Relaxed crystal structures

Ag2ZnSiS4 (I-4), relaxed in r2SCANh:
{"group": "I-4", "cell": {"a": 5.71, "c": 10.199}, "sites": [["Ag", "2a", 0, 0, 0], ["Ag", "2c", 0, 0.5, 0.25], ["Zn", "2d", 0, 0.5, 0.75], ["Si", "2b", 0, 0, 0.5], ["S", "8g", 0.2988, 0.2677, 0.1187]]}

Ag2ZnSiS4 (P1), relaxed in r2SCAN:
{"group": "P1", "cell": {"a": 7.98, "b": 6.527, "c": 10.658, "alpha": 76.35, "beta": 68.4, "gamma": 90.04}, "sites": [["Ag", "1a", 0.504, 0.029, 0.002], ["Ag", "1a", 0.7473, 0.4959, 0.0102], ["Ag", "1a", 0.8285, 0.2198, 0.3398], ["Ag", "1a", 0.0809, 0.7221, 0.3452], ["Ag", "1a", 0.175, 0.4749, 0.6663], ["Ag", "1a", 0.4087, 0.9928, 0.6796], ["Zn", "1a", 0.2445, 0.4963, 0.004], ["Zn", "1a", 0.5784, 0.7338, 0.337], ["Zn", "1a", 0.9127, 0.9943, 0.6717], ["Si", "1a", -0.0026, 0.0002, 0.0049], ["Si", "1a", 0.3306, 0.2307, 0.3356], ["Si", "1a", 0.6665, 0.494, 0.6676], ["S", "1a", 0.2513, 0.868, 0.9408], ["S", "1a", 0.8219, 0.9013, 0.9158], ["S", "1a", 0.0465, 0.3377, 0.9328], ["S", "1a", 0.8721, 0.9039, 0.2276], ["S", "1a", 0.2061, 0.1602, 0.5573], ["S", "1a", 0.3791, 0.9472, 0.2671], ["S", "1a", 0.5822, 0.4164, 0.2709], ["S", "1a", 0.1552, 0.3985, 0.2472], ["S", "1a", 0.9205, 0.6747, 0.6043], ["S", "1a", 0.4923, 0.6664, 0.5789], ["S", "1a", 0.7119, 0.2064, 0.6023], ["S", "1a", 0.5405, 0.4275, 0.8894]]}

Ag2ZnSiS4 (Pmn21), relaxed in r2SCAN:
{"group": "Pmn2_1", "cell": {"a": 7.322, "b": 7.046, "c": 6.441}, "sites": [["Ag", "4b", 0.2617, 0.3341, 0], ["Zn", "2a", 0, 0.8621, -0.0195], ["Si", "2a", 0, 0.164, 0.4849], ["S", "4b", 0.2386, 0.3194, 0.3904], ["S", "2a", 0, 0.153, 0.8151], ["S", "2a", 0, 0.8916, 0.3453]]}

ZnAu2SiS4 (I-4), relaxed in r2SCAN:
{"group": "I-4", "cell": {"a": 5.596, "c": 10.415}, "sites": [["Au", "2a", 0, 0, 0], ["Au", "2c", 0, 0.5, 0.25], ["Zn", "2d", 0, 0.5, 0.75], ["Si", "2b", 0, 0, 0.5], ["S", "8g", 0.2918, 0.2664, 0.1184]]}
